Relaxed surfaces of Bi12HfO20 (I23)

Miller indices refer to the conventional cell with roughly a = 10.2 Å. A slab's termination, or an adsorbate's site, needn't be the most stable one. Unless it was free, the lattice is the bulk crystal's, which may come from another functional.

A (411) slab (60 Bi, 5 Hf and 100 O atoms), relaxed in r2SCAN+rVV10 with the first 90 atoms held:
165
Lattice="14.3976 0 0 -7.1988 15.271 0 0 0 29.6733" pbc="T T F"
Bi 10.829 2.72 11.739
Bi 1.176 7.819 11.732
O 0 12.054 11.76
O 4.43 2.433 11.92
O -1.9 7.338 12.051
O 4.55 9.108 12.143
O 9.848 9.108 12.143
O -1.7 14.72 12.168
O 6.368 4.354 12.299
O 7.199 7.354 12.312
O -2.731 11.718 12.354
O 4.668 11.907 12.42
O 7.199 13.846 12.393
Bi 4.983 14.116 12.398
O 1.597 1.32 12.575
O 12.8 1.32 12.575
Bi -1.176 10.369 12.634
Bi -1.041 5.02 12.817
Bi 8.24 5.078 12.838
Bi 1.352 15.249 12.845
O 0.831 5.921 12.853
Bi -4.806 11.169 12.963
O 2.53 13.545 12.999
O -4.468 13.734 13.066
O 1.9 10.543 13.184
O 8.899 3.031 13.435
Bi 10.767 7.544 13.445
O 7.199 10.366 13.377
Bi 5.847 2.195 13.628
O 2.768 7.654 13.766
Hf 7.199 8.484 13.91
Bi -2.393 13.777 13.885
Bi 2.216 3.357 13.993
Bi 3.63 9.507 14.139
Bi -6.023 14.607 14.132
O 0 3.57 14.159
O -2.768 9.22 14.32
O 4.55 0.624 14.543
O 9.848 0.624 14.543
O 5.299 14.125 14.451
O -1.7 6.236 14.568
O -0.831 11.141 14.699
O 0 14.141 14.712
O 11.667 3.234 14.753
O 4.668 3.423 14.819
O 7.199 5.362 14.793
Bi 4.983 5.632 14.797
Bi 13.222 1.885 15.033
O 5.601 8.107 14.975
O 8.796 8.107 14.975
Bi 1.352 6.765 15.244
Bi 6.158 11.807 15.217
Bi 1.041 11.865 15.237
O 8.029 12.708 15.253
Bi 9.592 2.685 15.363
O 2.53 5.061 15.399
O 9.929 5.25 15.466
O 1.9 2.059 15.584
O 7.199 1.883 15.777
O 1.7 9.819 15.835
Bi 3.568 14.331 15.845
Bi -1.352 8.982 16.028
O -4.43 14.441 16.166
Hf 7.199 0 16.309
Bi -2.393 5.293 16.285
Bi 9.415 10.144 16.392
Bi 3.63 1.023 16.538
Bi 8.374 6.123 16.532
O 7.199 10.357 16.559
O 11.629 0.736 16.72
O 5.299 5.641 16.85
O -2.649 7.412 16.943
O 2.649 7.412 16.943
O 5.499 13.023 16.968
O -0.831 2.657 17.098
O 0 5.658 17.111
O 4.468 10.021 17.153
O -2.53 10.21 17.219
O 0 12.149 17.192
Bi -2.216 12.419 17.197
Bi 6.023 8.672 17.433
O -1.597 14.894 17.374
O 1.597 14.894 17.374
Bi 6.158 3.323 17.616
Bi 1.041 3.381 17.637
Bi -5.847 13.552 17.644
O 8.029 4.224 17.652
Bi 2.393 9.472 17.762
O -4.668 11.848 17.798
O 2.731 12.037 17.866
O -0.979 6.115 7.894
Bi 0.894 6.843 8.152
Bi 5.925 6.21 8.356
O 7.167 4.432 8.61
O 1.542 4.939 8.651
O 7.963 6.872 8.749
Bi -0.961 3.967 8.975
Bi 9.212 5.129 9.076
O 2.605 2.343 9.772
O 4.866 4.892 9.804
O 5.676 7.674 9.862
Bi -2.267 7.207 9.965
O -0.006 7.409 9.988
O 0.15 0.312 10.089
O -2.294 5.143 10.117
O 6.161 12.664 10.13
O 12.464 2.423 10.2
Bi 6.3 3.382 10.362
Bi 2.476 4.304 10.434
Bi 8 13.528 10.415
O 2.707 7.155 10.522
O 9.787 6.682 10.617
Bi 8.349 8.239 10.587
Bi -0.912 13.552 10.59
O 8.701 3.932 10.741
O 0.922 14.327 10.709
O 0.29 3.732 10.799
Bi 3.189 0.912 11.192
O 8.484 11.422 11.213
Hf -0.221 1.732 11.279
Bi 6.136 10.835 11.316
O 10.078 0.875 11.557
Bi 4.631 7.08 11.559
Bi 2.294 11.954 11.669
O 9.124 8.667 17.795
O 0.05 8.601 18.001
O 1.752 1.331 18.213
Bi 3.705 6.03 18.368
Bi 13.092 0.505 18.469
O 9.703 5.984 18.625
Hf -0.092 6.801 18.694
Bi 4.866 12.094 18.774
Bi 9.622 1.569 18.938
O 4.625 7.749 18.935
Bi -3.596 7.776 18.855
Bi 1.393 13.135 19.015
O -1.985 12.891 19.22
O 5.318 4.499 19.337
O -4.562 14.196 19.302
O 7.256 2.568 19.39
O -1.831 6.352 19.422
O 7.174 12.57 19.38
O 4.637 14.199 19.374
O 4.503 1.443 19.47
O 11.789 1.659 19.617
O 0.104 3.454 19.587
Bi 12.231 3.961 19.817
Bi 8.304 4.601 19.81
Bi -1.41 14.954 19.778
O 1.257 6.144 19.986
O 1.97 15.246 20.129
Bi 2.148 0.876 20.224
O 9.868 3.367 20.274
O 0.026 0.179 20.405
O 2.774 3.389 20.553
O 2.829 12.569 20.581
Bi 4.804 3.083 20.786
Bi -3.837 12.771 20.755
Hf 7.159 13.57 21.041
Bi 0.858 4.505 21.292
O -2.748 14.468 21.326
Bi 3.729 14.241 21.379
O -1.305 4.297 21.634
O 5.496 13.153 21.933
O -5.51 13.379 21.917
